Relaxed surfaces of Nb3Cu2Tl2 (P4/mmm)

Miller indices refer to the conventional cell with roughly a = 3.3 Å, c = 12.1 Å. A slab's termination, or an adsorbate's site, needn't be the most stable one. Unless it was free, the lattice is the bulk crystal's, which may come from another functional.

A (001) slab (2 Cu, 3 Nb and 2 Tl atoms), relaxed in RPBE:
7
Lattice="3.3925 0 0 0 3.3925 0 0 0 24.1713" pbc="T T F"
Tl 1.696 1.696 7.186
Cu 0 0 9.176
Nb 1.696 1.696 10.564
Nb 0 0 12.086
Nb 1.696 1.696 13.607
Cu 0 0 14.995
Tl 1.696 1.696 16.985

A (001) slab with H added as an adsorbate (8 Cu, 1 H, 12 Nb and 8 Tl atoms), relaxed in RPBE with the first 16 atoms held:
29
Lattice="6.785 0 0 0 6.785 0 0 0 24.1713" pbc="T T F"
Tl 1.696 1.696 5.936
Tl 5.089 1.696 5.936
Tl 1.696 5.089 5.936
Tl 5.089 5.089 5.936
Cu 0 0 7.926
Cu 3.393 0 7.926
Cu 0 3.393 7.926
Cu 3.393 3.393 7.926
Nb 1.696 1.696 9.314
Nb 5.089 1.696 9.314
Nb 1.696 5.089 9.314
Nb 5.089 5.089 9.314
Nb 0 0 10.836
Nb 3.393 0 10.836
Nb 0 3.393 10.836
Nb 3.393 3.393 10.836
Nb 5.006 5.089 12.349
Nb 1.597 1.696 12.403
Nb 5.178 1.696 12.39
Nb 1.788 5.089 12.358
H 6.776 1.696 13.727
Cu 3.386 0.177 13.776
Cu 3.386 3.216 13.776
Cu 0.017 3.587 13.773
Cu 0.017 6.591 13.773
Tl 4.948 5.089 15.591
Tl 1.767 1.696 15.894
Tl 1.637 5.089 15.866
Tl 5.153 1.696 16.07

A (001) slab (8 Cu, 12 Nb and 8 Tl atoms), relaxed in RPBE with the first 16 atoms held:
28
Lattice="6.785 0 0 0 6.785 0 0 0 24.1713" pbc="T T F"
Tl 1.696 1.696 5.936
Tl 5.089 1.696 5.936
Tl 1.696 5.089 5.936
Tl 5.089 5.089 5.936
Cu 0 0 7.926
Cu 3.393 0 7.926
Cu 0 3.393 7.926
Cu 3.393 3.393 7.926
Nb 1.696 1.696 9.314
Nb 5.089 1.696 9.314
Nb 1.696 5.089 9.314
Nb 5.089 5.089 9.314
Nb 0 0 10.836
Nb 3.393 0 10.836
Nb 0 3.393 10.836
Nb 3.393 3.393 10.836
Nb 1.67 1.696 12.364
Nb 5.113 1.696 12.361
Nb 1.719 5.089 12.361
Nb 5.065 5.089 12.364
Cu 3.393 0.043 13.751
Cu 3.393 3.35 13.751
Cu 6.784 3.437 13.753
Cu 6.784 6.741 13.753
Tl 1.688 1.696 15.633
Tl 5.036 5.089 15.636
Tl 5.106 1.696 15.877
Tl 1.665 5.089 15.877
